Relaxed structures: PdTi on amorphous ZrO2

The learned potential PET-MAD made the oxide and the electrode by melting and quenching. DFT then relaxed the atoms toward forces of 0.1 eV/Å.

A periodic stack of oxide and electrode (O84Pd38Ti37Zr42), relaxed in r2SCAN:
201
Lattice="10.5 0 0 0 10.5 0 0 0 25.3956" pbc="T T T"
Zr 4.718 0.556 0.005
Zr 4.87 5.251 0.021
Zr 9.775 0.086 0.223
Zr 2.056 7.908 0.153
Zr 1.963 2.481 0.336
Zr 9.916 5.767 0.538
Zr 7.351 2.868 0.622
O 3.725 9.11 0.559
O 0.762 9.279 0.633
O 3.202 4.036 0.81
O 6.153 6.898 1.12
O 3.502 6.546 1.205
O 6.153 9.546 1.151
O 0.659 3.979 1.274
O 3.157 1.136 1.389
O 8.505 4.489 1.445
O 0.543 1.346 1.613
O 0.941 6.658 1.618
O 5.857 1.631 1.712
O 5.844 4.271 1.702
O 8.873 6.972 1.895
O 8.788 9.757 1.866
Zr 4.668 8.199 2.125
O 8.338 1.906 2.233
Zr 2.149 5.15 2.31
Zr 7.258 5.79 2.594
Zr 7.126 0.178 2.684
Zr 2.095 0.364 2.907
Zr 10.131 2.686 2.996
O 2.931 8.973 3.035
Zr 5.419 3.025 3.4
Zr 9.387 8.358 3.367
O 3.524 4.065 3.579
O 5.395 6.699 3.612
O 5.577 9.419 3.596
O 0.407 4.436 3.71
O 3.924 1.448 3.931
O 0.465 9.714 3.877
O 1.352 1.954 3.971
O 7.102 4.239 4.014
O 2.488 6.437 4.039
O 7.922 6.993 4.209
O 8.009 9.563 4.321
O 6.468 1.358 4.359
O 0.118 7.344 4.697
O 9.391 1.634 4.793
Zr 1.998 8.3 4.843
Zr 6.412 8.051 5.064
Zr 4.121 5.741 5.154
O 2.399 10.356 5.217
Zr 4.506 10.414 5.257
Zr 2.998 2.767 5.401
O 5.03 3.836 5.444
O 4.154 8.284 5.413
Zr 0.434 5.484 5.468
Zr 0.475 0.657 5.774
Zr 7.805 0.774 5.902
O 2.385 4.716 5.98
Zr 7.111 4.451 6.185
O 5.962 6.317 6.224
O 6.283 9.83 6.223
O 9.181 4.822 6.289
O 1.363 2.296 6.43
O 4.13 1.383 6.62
O 9.344 10.088 6.64
O 7.206 2.517 6.828
Pd 0.487 7.649 7.369
Ti 2.288 5.391 7.85
Pd 3.12 7.883 7.872
Ti 5.305 6.492 8.118
Pd 9.768 2.091 8.24
Ti 9.874 5.122 8.191
Ti 3.826 1.186 8.483
Pd 1.857 2.953 8.464
Pd 6.163 9.333 8.494
Ti 9.563 9.846 8.525
Ti 7.194 2.563 8.771
Pd 4.714 3.806 8.754
Pd 7.284 5.102 8.947
Pd 8.592 7.555 8.92
Pd 1.59 10.051 8.923
Ti 1.016 7.384 9.76
Ti 4.143 8.916 9.941
Pd 5.631 1.213 10.293
Ti 0.631 1.709 10.315
Pd 3.532 6.078 10.293
Pd 8.515 0.815 10.422
Pd 9.042 3.493 10.44
Ti 1.086 4.638 10.469
Pd 6.212 7.062 10.489
Ti 3.302 3.042 10.779
Ti 9.131 5.991 10.909
Ti 7.001 9.445 10.899
Ti 5.772 4.36 11.038
Pd 3.003 0.542 11.152
Pd 9.271 8.42 11.518
Ti 0.7 9.862 11.652
Pd 2.779 8.386 12.002
Ti 1.391 6.439 12.424
Pd 4.953 9.746 12.53
Pd 7.353 2.91 12.555
Ti 4.83 6.685 12.618
Ti 9.622 1.556 12.779
Pd 1.661 2.393 12.763
Pd 3.297 4.619 12.788
Ti 5.01 1.837 12.857
Pd 10.112 4.269 12.855
Pd 7.425 5.547 12.894
Pd 7.311 0.305 13.244
Pd 7.056 8.104 13.157
Ti 9.411 6.964 13.864
Ti 2.392 0.143 14.005
Pd 10.098 9.642 13.978
Ti 5.548 4.538 14.291
Pd 1.687 7.908 14.521
Ti 8.575 3.898 14.801
Ti 1.104 5.042 14.79
Ti 4.448 8.307 14.769
Ti 3.33 2.894 14.919
Pd 4.73 0.433 15.129
Pd 6.403 2.456 15.156
Ti 0.755 2.236 15.281
Pd 8.827 1.119 15.432
Ti 7.689 9.204 15.361
Pd 3.554 5.707 15.533
Pd 6.343 6.632 15.575
Pd 9.97 7.781 16.221
Ti 0.498 10.153 16.347
Pd 2.942 9.399 16.62
Pd 9.963 4.941 16.716
Ti 1.927 7.19 16.967
Pd 5.742 9.099 16.951
Pd 7.323 4.25 17.146
Ti 1.975 3.87 17.155
Ti 6.5 1.196 17.327
Ti 4.848 3.773 17.303
Ti 3.2 1.342 17.374
Ti 9.306 2.445 17.482
Ti 8.174 6.781 17.63
Pd 8.413 9.803 17.648
Ti 4.858 6.677 17.788
O 4.96 1.961 18.258
O 2.88 6.993 18.632
O 4.609 4.943 18.978
O 1.579 4.279 19.056
O 6.443 6.889 19.165
O 2.889 0.776 19.33
O 9.971 2.453 19.311
O 9.134 6.689 19.331
Zr 3.164 9.018 19.535
Zr 10.101 4.89 19.589
Zr 6.738 8.83 19.696
O 5.069 9.877 19.69
Zr 1.541 2.285 19.836
Zr 6.531 4.937 19.908
O 8.357 4.23 20.313
Zr 2.976 5.51 20.264
Zr 4.806 1.318 20.37
O 8.631 9.201 20.397
Zr 8.153 2.132 20.476
O 1.327 9.143 20.499
O 6.152 2.959 20.578
O 3.263 3.216 20.614
O 1.012 6.26 20.641
Zr 10.184 7.946 20.694
O 3.923 7.335 20.901
O 6.871 0.615 21.178
O 0.246 3.762 21.532
O 3.518 9.928 21.64
O 9.345 1.082 21.833
O 1.644 1.488 21.815
O 6.367 5.203 21.949
O 9.465 6.415 22.044
O 6.61 8.477 21.965
O 4.639 1.856 22.308
O 2.664 5.123 22.251
Zr 8.174 9.901 22.326
O 10.176 9.036 22.462
Zr 1.533 10.034 22.48
O 8.082 3.141 22.587
Zr 4.501 8.383 22.614
Zr 2.96 2.996 22.686
Zr 0.717 5.433 22.747
Zr 6.071 3.145 22.93
Zr 10.017 2.476 23.226
Zr 8.007 5.521 23.157
O 2.527 8.543 23.573
O 4.407 4.072 23.796
O 1.338 3.406 23.932
O 9.642 4.608 24.029
O 5.426 9.682 24.005
O 0.513 0.726 24.067
O 5.193 6.991 24.129
O 3.232 1.572 24.353
O 8.253 9.69 24.411
O 0.9 6.482 24.489
O 6.187 1.864 24.586
O 6.781 4.443 24.614
O 8.228 6.858 24.626
O 8.993 2.01 25.021
Zr 6.72 8.263 24.977

A periodic stack of oxide and electrode (O84Pd38Ti37Zr42), relaxed in r2SCAN:
201
Lattice="10.5 0 0 0 10.5 0 0 0 26.1646" pbc="T T T"
Zr 6.619 8.131 0.071
Zr 7.909 1.439 0.316
Zr 4.021 10.192 0.266
Zr 3.649 3.118 0.571
O 7.483 3.454 0.836
O 7.094 10.11 0.83
O 1.843 2.269 1.035
O 10.229 4.606 0.986
O 5.957 6.342 1.128
Zr 9.744 6.545 1.091
O 9.783 2.102 1.174
O 4.886 8.646 1.267
O 2.188 10.055 1.296
O 4.614 1.264 1.59
O 2.402 7.198 1.592
O 8.152 7.961 1.69
O 3.909 4.546 1.966
O 10.338 10.133 2
Zr 4.238 6.874 2.223
O 7.685 1.378 2.531
Zr 8.776 3.512 2.485
Zr 8.318 9.764 2.517
Zr 0.99 1.438 2.62
O 8.499 5.558 2.632
Zr 1.592 8.612 2.802
O 10.472 7.364 2.851
Zr 5.593 0.872 3.407
O 10.41 2.881 3.583
O 3.496 8.315 3.627
O 2.598 2.393 3.703
O 6.586 9.558 3.666
Zr 3.786 4.155 3.995
O 4.888 5.97 4.026
O 5.459 2.775 4.082
Zr 8.895 6.848 4.102
O 1.52 10.464 4.056
O 2.181 5.288 4.305
O 8.168 3.604 4.516
O 9.085 9.094 4.469
O 4.125 0.318 4.832
O 1.262 8.178 5.109
O 9.919 5.641 5.227
O 6.85 0.887 5.283
O 7.291 7.304 5.277
Zr 2.648 1.582 5.605
Zr 9.98 3.387 5.612
Zr 3.356 8.977 5.553
Zr 7.291 9.474 5.717
O 0.527 1.594 5.815
Zr 6.75 2.81 5.78
Zr 0.238 9.939 5.788
Zr 1.386 6.139 5.865
Zr 5.518 6.546 5.921
O 3.336 3.444 5.992
O 5.668 4.525 6.194
O 3.411 6.925 6.235
O 5.346 8.764 6.364
O 2.193 10.281 6.688
O 0.806 4.314 6.841
O 8.96 10.184 6.752
O 8.544 2.776 6.942
Ti 4.326 3.896 7.528
Pd 5.366 1.673 8.043
Ti 3.066 6.884 8.215
Ti 5.178 8.94 8.357
Pd 0.582 7.716 8.482
Ti 1.523 4.474 8.594
Pd 5.499 6.297 8.603
Ti 9.242 9.85 8.576
Ti 2.101 9.878 8.61
Ti 8.211 2.509 8.802
Pd 7.648 7.91 8.854
Pd 7.845 4.991 9.054
Pd 0.371 1.464 9.3
Pd 3.076 2.348 9.32
Pd 7.027 0.271 9.539
Pd 5.876 3.336 10.172
Pd 10.08 3.991 10.215
Pd 4.275 0.051 10.326
Ti 3.876 5.012 10.293
Ti 1.431 6.494 10.631
Ti 9.209 6.604 10.597
Pd 4.228 7.722 10.643
Pd 10.392 9.182 10.725
Pd 6.503 6.154 11.043
Ti 6.798 8.829 11.128
Ti 9.111 0.952 11.226
Pd 1.921 3.872 11.349
Ti 1.786 1.172 11.483
Ti 2.294 9.027 11.5
Ti 8.088 3.826 11.666
Ti 6.483 1.353 12.037
Pd 4.129 2.32 12.053
Ti 5.678 4.486 12.732
Pd 10.351 2.663 12.825
Ti 0.04 5.169 12.861
Ti 3.108 6.843 12.934
Ti 0.084 7.792 13.012
Ti 8.028 6.455 13.119
Ti 4.413 10.175 13.069
Pd 5.602 7.649 13.162
Pd 0.044 10.417 13.183
Pd 7.932 9.441 13.296
Pd 3.272 4.415 13.578
Pd 2.325 1.733 14.05
Ti 8.427 1.365 14.211
Ti 2.032 9.28 14.299
Ti 7.917 4.17 14.545
Ti 5.105 2.366 14.599
Pd 1.792 6.415 14.986
Ti 5.222 5.429 15.222
Ti 0.278 3.203 15.268
Ti 9.799 6.259 15.297
Pd 4.141 8.112 15.343
Ti 6.288 9.974 15.319
Pd 7.233 7.302 15.354
Ti 9.374 9.033 15.534
Pd 0.568 0.609 15.872
Ti 3.455 0.468 15.983
Pd 2.975 3.689 16.127
Pd 6.922 2.687 16.37
Pd 1.784 8.558 16.834
Pd 8.302 0.438 16.871
Pd 8.174 5.078 16.956
Pd 0.604 4.976 17.084
Ti 3.039 6.125 17.41
Pd 9.631 2.652 17.455
Pd 5.674 6.277 17.46
Pd 9.711 7.487 17.548
Pd 5.388 0.729 17.565
Pd 7.019 8.746 17.622
Ti 4.941 3.523 17.655
Ti 4.452 8.716 17.806
Ti 1.64 2.405 17.9
Ti 10.458 10.056 18.128
Pd 2.466 0.17 18.448
O 2.468 5.841 19.219
O 4.916 3.448 19.522
O 1.597 3.175 19.646
O 9.71 6.421 19.745
O 4.428 8.895 19.657
O 8.286 1.936 19.888
Zr 0.625 5.089 19.949
O 7.43 8.397 19.941
O 9.784 10.202 19.934
Zr 7.574 10.359 19.916
O 5.848 0.891 20.329
Zr 10.283 1.973 20.264
Zr 3.484 7.222 20.364
Zr 6.713 3.058 20.63
Zr 4.05 0.066 20.913
Zr 8.208 6.865 20.994
Zr 3.411 3.723 21.072
O 9.939 3.79 21.166
O 7.327 4.921 21.176
O 4.494 5.717 21.161
O 3.01 1.766 21.335
O 1.859 7.96 21.352
O 1.871 5.015 21.641
Zr 0.435 9.496 21.587
O 9.508 8.159 21.953
O 10.354 1.068 22.088
O 5.281 3.463 22.112
O 4.381 8.714 22.148
O 7.66 10.245 22.164
O 6.596 7.409 22.3
O 2.272 10.146 22.426
O 7.631 2.384 22.452
O 4.838 0.702 22.89
Zr 5.677 5.775 22.902
O 8.909 6.026 22.927
Zr 8.878 4.021 23.02
O 3.068 3.355 23.221
Zr 6.16 9.29 23.192
Zr 2.749 8.244 23.417
Zr 2.688 1.338 23.519
Zr 8.885 0.698 23.592
O 3.674 6.396 23.573
O 10.433 9.555 23.728
Zr 2.025 5.117 23.757
O 1.14 7.024 23.834
Zr 5.692 2.421 23.85
O 6.966 4.366 23.931
O 0.172 4.348 24.07
Zr 9.518 7.609 24.055
O 7.78 8.712 24.456
O 6.947 1.084 24.659
O 9.091 2.572 24.659
O 1.11 1.375 24.797
O 5.94 6.624 24.776
O 5.228 9.265 24.988
O 2.542 9.529 24.995
O 3.958 1.489 25.178
O 5.155 3.709 25.472
O 9.275 0.213 25.598
O 2.274 4.185 25.607
O 8.408 6.337 25.707
Zr 0.382 3.151 25.812
Zr 6.704 5.057 25.928
Zr 0.632 9.98 25.892
O 10.464 8.052 26.007

A periodic stack of oxide and electrode (O84Pd38Ti37Zr42), relaxed in r2SCAN:
201
Lattice="10.5 0 0 0 10.5 0 0 0 26.1617" pbc="T T T"
Zr 8.217 9.325 0.014
O 4.556 10.297 0.013
Zr 2.227 5.617 0.067
Zr 7.994 2.486 0.151
Zr 6.342 6.349 0.182
O 0.722 0.949 0.434
O 6.053 1.769 0.747
Zr 2.19 2.372 0.67
O 4.308 6.667 0.663
O 8.449 0.649 0.93
O 6.552 4.44 1.014
O 2.1 7.465 1.212
O 6.569 9.027 1.262
O 8.063 6.682 1.356
Zr 5.003 3.44 1.84
O 2.652 4.293 1.752
O 9.355 9.024 1.8
O 3.555 1.365 1.884
Zr 5.449 0.201 2.03
O 8.678 2.811 2.115
Zr 8.908 4.908 2.122
O 0.326 5.691 2.06
Zr 10.035 0.655 2.203
O 3.936 9.187 2.345
O 1.087 2.119 2.59
Zr 0.426 7.775 2.58
O 5.888 6.889 2.809
Zr 3.814 7.28 2.814
O 1.058 9.86 2.829
Zr 7.537 8.171 2.942
O 5.683 2.076 3.173
O 6.761 10.065 3.504
Zr 2.482 0.688 3.596
Zr 1.454 4.045 3.553
O 4.797 4.441 3.651
O 7.533 4.69 3.72
O 9.311 7.411 3.844
O 9.999 4.027 3.878
O 1.957 7.417 3.852
O 9.364 0.977 4.07
O 2.889 2.627 4.219
Zr 8.391 2.769 4.364
O 4.207 0.359 4.715
Zr 6.077 5.854 4.7
O 4.206 6.837 4.81
Zr 4.805 2.734 5.018
O 6.979 7.967 4.972
O 1.949 4.89 5.252
O 6.751 1.726 5.44
O 1.505 0.388 5.486
Zr 6.691 10.212 5.531
Zr 2.273 6.74 5.827
O 9.354 2.495 6.114
O 0.342 7.267 6.123
Zr 8.899 7.593 6.068
O 8.65 9.736 6.054
O 5.628 4.355 6.156
O 7.708 5.876 6.207
Zr 10.136 0.705 6.344
Zr 3.255 0.053 6.644
O 3.762 2.15 6.761
O 2.89 8.527 6.858
O 5.348 10.099 7.042
Ti 6.75 5.023 7.551
Pd 0.721 4.023 7.662
Ti 2.765 2.779 8.216
Pd 8.553 3.176 8.155
Pd 0.633 6.601 8.586
Ti 2.801 8.162 8.711
Pd 8.335 7.291 8.765
Pd 0.533 1.4 8.871
Pd 0.288 9.223 8.923
Pd 3.32 5.498 8.981
Ti 5.381 10.038 8.955
Pd 8.46 0.253 9.092
Pd 5.595 7.097 9.12
Pd 2.999 0.3 9.391
Ti 9.282 5.014 9.68
Pd 6.478 4.382 9.931
Pd 6.414 1.762 9.952
Pd 1.16 3.776 10.239
Pd 3.907 2.982 10.313
Ti 7.284 8.949 10.499
Ti 9.263 2.489 10.56
Ti 9.881 7.479 10.869
Ti 2.013 6.231 10.981
Ti 4.345 8.108 11.068
Ti 9.95 10.313 11.192
Pd 1.982 9.106 11.308
Pd 7.441 6.446 11.461
Pd 4.663 0.201 11.597
Ti 1.911 1.652 11.669
Ti 4.849 5.359 11.671
Ti 7.298 0.951 12.107
Ti 7.673 4.024 12.311
Ti 10.414 4.854 12.312
Pd 2.51 4.091 12.576
Pd 5.268 2.93 12.664
Ti 8.428 8.864 12.946
Pd 9.725 2.157 13.018
Pd 5.852 8.057 13.017
Ti 0.746 7.831 13.099
Ti 3.383 6.751 13.547
Ti 3.368 9.654 13.541
Pd 0.807 10.417 13.562
Pd 8.991 6.541 13.766
Pd 5.955 0.166 14.124
Pd 3.213 1.551 14.113
Ti 6.236 5.701 14.27
Pd 1.108 5.595 14.607
Ti 3.859 4.134 14.703
Ti 8.884 0.408 14.757
Ti 6.53 2.794 14.764
Ti 1.081 2.994 14.806
Ti 8.897 4.153 14.755
Pd 1.925 8.335 15.44
Pd 4.733 8.384 15.409
Ti 7.23 8.742 15.462
Ti 9.852 8.366 15.65
Ti 1.088 0.301 16.142
Pd 7.958 6.125 16.285
Pd 3.41 6.228 16.259
Pd 9.436 2.294 16.45
Ti 4.263 0.247 16.489
Pd 6.754 1.188 16.574
Pd 2.821 2.414 16.686
Pd 5.245 4.056 16.923
Ti 0.088 5.261 16.908
Ti 7.676 3.845 17.469
Ti 5.698 6.573 17.491
Ti 8.865 10.361 17.541
Pd 6.193 9.277 17.681
Pd 3.562 8.589 17.849
Ti 2.612 4.652 17.884
Pd 9.063 7.887 17.987
Ti 1.211 7.609 18.122
Ti 0.627 2.765 18.207
Pd 2.053 0.283 18.33
Zr 6.482 1.358 19.214
O 7.582 3.228 19.285
O 8.315 0.418 19.354
O 5.727 6.442 19.387
O 3.013 4.881 19.788
Zr 5.036 4.626 20.038
O 1.295 7.127 19.96
O 5.02 2.579 20.1
O 0.233 3.019 20.174
Zr 5.613 8.42 20.182
O 0.505 10.162 20.244
O 7.759 8.17 20.36
Zr 1.047 5.122 20.504
O 5.619 10.479 20.525
O 9.47 5.318 20.74
Zr 9.082 9.755 20.871
Zr 8.656 3.385 21.024
Zr 1.897 8.796 21.131
O 2.854 0.16 21.242
O 3.872 8.029 21.215
Zr 1.072 1.373 21.411
O 7.002 4.918 21.376
Zr 4.414 1.362 21.675
O 9.364 1.352 21.703
O 2.707 2.646 21.659
Zr 8.238 6.68 21.687
O 9.937 8.043 21.796
O 6.876 2.284 21.909
O 4.52 5.033 22.075
O 6.16 7.523 22.307
O 7.789 9.867 22.532
O 1.057 4.678 22.644
O 2.002 7.454 22.763
O 0.848 9.976 22.777
Zr 3.967 6.783 22.935
O 8.624 3.775 23.091
Zr 6.234 4.082 23.147
O 5.027 0.258 23.342
Zr 7.99 1.278 23.333
O 0.884 2.119 23.312
O 4.535 2.801 23.379
O 9.187 6.415 23.538
Zr 2.518 3.476 23.569
Zr 6.204 9.064 23.704
Zr 0.255 7.915 23.776
Zr 10.036 4.687 24.327
O 3.146 5.444 24.425
O 4.446 8.087 24.428
O 6.151 5.458 24.544
Zr 0.75 0.502 24.602
O 6.76 2.599 24.583
O 9.311 1.693 24.818
O 7.081 0.054 24.908
O 2.693 1.499 24.925
O 9.777 9.342 24.866
Zr 4.931 1.52 25.095
O 7.147 7.898 25.11
O 1.84 9.156 25.095
O 0.63 6.374 25.169
O 1.31 3.836 25.46
O 4.052 3.19 26.115
O 9.052 4.307 26.098
Zr 3.406 8.703 26.116

A periodic stack of oxide and electrode (O84Pd38Ti37Zr42), relaxed in r2SCAN:
201
Lattice="10.5 0 0 0 10.5 0 0 0 25.4328" pbc="T T T"
Zr 7.429 5.598 0.358
Zr 9.502 8.753 0.426
Zr 10.235 3.733 0.466
O 5.368 8.768 0.497
O 1.479 2.431 0.588
Zr 4.1 7.079 0.556
O 8.726 2.173 0.784
Zr 6.613 2.235 0.937
O 1.086 5.049 1.08
O 7.932 7.522 1.104
O 0.568 10.286 1.055
O 2.387 7.99 1.161
O 5.653 5.882 1.285
O 3.573 3.675 1.619
O 5.663 0.653 1.862
O 8.865 5.048 1.855
O 8.355 9.949 1.87
O 10.403 7.75 1.968
Zr 6.417 9.237 2.241
Zr 9.694 0.9 2.399
O 6.634 3.685 2.383
Zr 1.497 6.375 2.465
Zr 2.106 9.593 2.475
O 2.959 0.941 2.617
O 10.411 2.935 2.59
O 3.653 6.447 2.63
Zr 2.07 2.821 2.795
Zr 4.804 4.644 2.897
Zr 8.806 6.997 3.132
O 4.299 9.106 3.168
O 8.255 1.732 3.54
Zr 8.524 3.822 3.532
O 6.818 7.747 3.538
O 0.56 0.098 3.65
O 2.184 4.663 3.64
O 1.868 8.195 3.914
Zr 4.567 0.665 4.044
O 4.323 2.817 4.019
O 0.122 6.113 3.995
O 6.503 10.256 4.209
O 8.062 5.581 4.389
Zr 3.85 7.332 4.617
O 4.824 5.46 4.727
O 9.109 8.287 4.709
O 1.463 2.528 4.854
O 7.021 3.451 5.205
O 3.144 10.434 5.198
Zr 7.439 1.423 5.379
O 9.618 3.722 5.41
Zr 1.199 4.638 5.508
Zr 7.128 8.517 5.465
Zr 1.341 0.638 5.616
Zr 0.478 7.741 5.611
O 2.262 6.558 5.655
O 5.415 1.418 5.975
Zr 4.933 3.542 5.995
O 5.184 7.934 6.031
O 3.05 4.236 6.44
Zr 8.133 4.994 6.503
O 10.12 6.134 6.54
O 0.271 9.566 6.564
O 7.49 6.97 6.666
O 7.344 10.209 6.655
Ti 9.853 2.512 6.957
O 6.052 4.929 7.207
Ti 9.184 10.498 7.414
Ti 5.771 6.909 7.779
Ti 5.928 0.593 7.911
Pd 2.429 7.258 8.047
Pd 1.447 1.434 8.15
Pd 3.379 9.921 8.191
Ti 2.873 4.446 8.322
Ti 10.478 6.383 8.463
Pd 4.048 2.2 8.59
Pd 7.973 2.26 8.622
Pd 0.338 3.963 8.562
Pd 8.202 8.084 8.683
Ti 0.655 9.448 8.74
Ti 6.161 4.032 8.956
Pd 8.284 5.35 9.617
Pd 5.511 8.999 9.628
Pd 4.438 6.086 9.741
Ti 10.21 1.435 10.038
Pd 1.73 5.8 10.347
Ti 8.222 10.084 10.302
Ti 2.861 0.505 10.366
Pd 5.867 1.257 10.422
Ti 2.706 8.228 10.383
Pd 2.102 2.933 10.451
Pd 9.987 7.591 10.709
Ti 4.544 3.482 10.916
Ti 7.013 7.425 10.901
Pd 10.15 3.958 11.111
Ti 7.797 3.089 11.401
Pd 6.347 5.225 11.701
Ti 0.318 9.725 11.726
Pd 4.405 7.29 12.227
Ti 5.379 9.875 12.15
Pd 8.677 0.958 12.505
Ti 1.711 4.527 12.522
Pd 0.926 1.639 12.584
Ti 9.178 5.878 12.591
Pd 1.593 7.215 12.665
Pd 8.292 8.703 12.746
Pd 2.849 9.75 12.681
Ti 3.552 1.93 12.871
Pd 6.149 2.059 13.071
Pd 4.36 4.536 13.388
Ti 9.827 3.218 13.849
Ti 7.251 4.557 14.033
Ti 5.713 7.75 14.292
Ti 0.169 8.185 14.547
Ti 7.132 10.296 14.489
Pd 4.594 0.284 14.697
Pd 2.088 3.234 14.722
Pd 0.317 5.638 14.702
Ti 2.884 6.154 14.717
Pd 9.795 0.022 14.793
Ti 1.793 0.545 14.84
Pd 8.149 6.955 14.886
Pd 2.97 8.558 15.13
Pd 7.845 2.173 15.214
Ti 5 2.87 15.28
Pd 5.772 5.559 15.733
Pd 0.112 2.225 16.265
Pd 8.69 4.508 16.409
Pd 6.708 9.027 16.509
Pd 3.403 4.704 16.676
Pd 9.425 8.593 16.891
Ti 0.719 4.489 17.006
Pd 5.811 1.301 17.079
Ti 2.996 1.97 17.089
Ti 1.633 7.394 17.074
Ti 3.799 9.799 17.142
Ti 8.456 0.626 17.261
Ti 7.782 6.585 17.509
Ti 4.624 7.058 17.49
Ti 0.97 10.2 17.548
Ti 6.274 3.889 17.723
O 10.161 1.051 18.131
O 6.333 7.535 18.454
O 0.733 4.401 18.897
O 2.989 2.489 18.971
O 1.291 7.056 18.972
O 4.483 9.338 18.968
O 7.85 0.7 19.145
Zr 3.125 4.533 19.225
O 8.495 6.45 19.406
O 4.083 6.506 19.431
Zr 6.614 9.527 19.434
Zr 9.966 7.934 19.523
O 0.756 9.627 19.53
O 5.267 4.015 19.574
Zr 9.263 4.5 19.614
Zr 3.762 0.785 19.717
Zr 2.785 8.243 19.716
Zr 6.188 6.022 20.014
Zr 9.872 0.73 20.141
Zr 6.904 2.449 20.154
O 8.928 2.631 20.208
O 5.667 0.762 20.371
O 8.808 9.317 20.522
O 0.978 1.715 20.897
O 6.328 8.081 20.968
O 7.372 4.729 21.131
O 3.065 9.901 21.058
O 2.609 4.451 21.26
O 10.149 4.581 21.645
O 10.047 7.389 21.665
O 2.495 7.416 21.818
O 5.207 5.999 21.982
O 9.054 0.658 22.13
Zr 1.175 3.235 22.087
O 7.016 2.501 22.407
Zr 9.484 9.15 22.639
Zr 6.31 4.36 22.935
Zr 3.334 5.764 22.853
Zr 6.03 7.919 22.92
Zr 2.883 9.162 22.879
O 0.998 9.912 22.997
Zr 10.293 5.969 23.138
O 4.969 9.767 23.14
O 4.39 3.925 23.278
O 2.251 2.196 23.536
O 7.739 8.717 23.48
O 1.458 4.96 23.57
Zr 8.348 1.613 23.717
O 4.026 7.57 23.871
O 10.217 2.542 23.982
O 6.761 6.213 23.982
O 10.197 7.761 24.267
O 9.524 10.432 24.534
Zr 1.018 0.795 24.585
O 9.241 5.091 24.645
O 6.871 0.775 24.836
O 2.891 10.301 24.778
O 6.926 3.711 24.894
Zr 4.92 0.075 24.977
Zr 3.223 3.391 25
O 3.477 5.453 25.003
O 4.709 2.087 25.31
